Computed properties of Ca3MnCuO5 (Imm2)

This crystal was modelled from Ca3Cu2O5 (Immm; itself a constructed crystal) by replacing 50% of the Cu by Mn in an ordered pattern.

Method
Our DFT code relaxed the cell in r2SCAN, with our DFT code's soft PAW datasets, plane waves to 500 eV, Gaussian smearing of 0.1 eV. A copy was also relaxed with the hybrid HSE06 (our DFT code).

Computing times, on virtual CPUs of a shared AMD EPYC server
Method | k-points | One run
r2SCAN (our DFT code) | 10×10×10 | 3.7 min on 2 CPUs
r2SCAN+rVV10 (our DFT code) | 10×10×10 | 2 min on 2 CPUs
MS1 (VASP) | 10×10×10 | not given
HSE06 (our DFT code) | 10×10×10 | 2.2 min on 16 CPUs
One run is the wall time to compute the 10-atom cell from scratch, at fixed geometry with those k-points, plus any analysis of its bands, orbitals and charges, which differs between methods.

The formation energy's elemental references include antiferromagnetic fcc Mn. HSE06 tends to make a metal's bands too wide and its moments too large, so a GGA is often nearer to measurement. The spins were started parallel, and another order may lie lower.

Structure
The crystal is orthorhombic (Imm2). Its primitive cell in JSON:
{"lattice_angstrom": [[-3.2282, 0.0, 0.0], [0.0, 3.7851, 0.0], [1.6141, -1.8926, -10.0301]], "species": ["O", "O", "O", "O", "O", "Ca", "Ca", "Ca", "Mn", "Cu"], "fractional": [[0.5042, 0.5042, 0.0085], [0.6932, 0.6932, 0.3864], [0.3017, 0.3017, 0.6034], [0.4045, 0.9045, 0.8091], [0.5976, 0.0976, 0.1953], [0.9967, 0.9967, 0.9934], [0.8128, 0.8128, 0.6255], [0.1898, 0.1898, 0.3796], [0.5978, 0.5978, 0.1956], [0.4016, 0.4016, 0.8032]]}

Stability
At 0 K, r2SCAN finds no imaginary vibration at the zone centre, though the machine-learned potential MACE-MPA-0 finds it unstable, with imaginary vibration at the zone centre (down to 118i cm⁻¹). Its r2SCAN energy of mixing from Ca3Cu2O5 and Ca3Mn2O5 in the Immm structure is −23 meV/atom.

Properties
Formation energy (eV/atom): r2SCAN gives −2.470, HSE06 gives −2.250
Spin moment per atom (μB): r2SCAN gives 0.40, HSE06 gives 0.40
Volume per atom (Å³): r2SCAN gives 12.26, HSE06 gives 12.32

It has no band gap in r2SCAN, and the states at the Fermi level are mainly Cu d, Mn d and O p. It has none in HSE06 either. PBEsol+DMFT in the program w2dynamics has no result, as it moved more charge than its fixed density allows.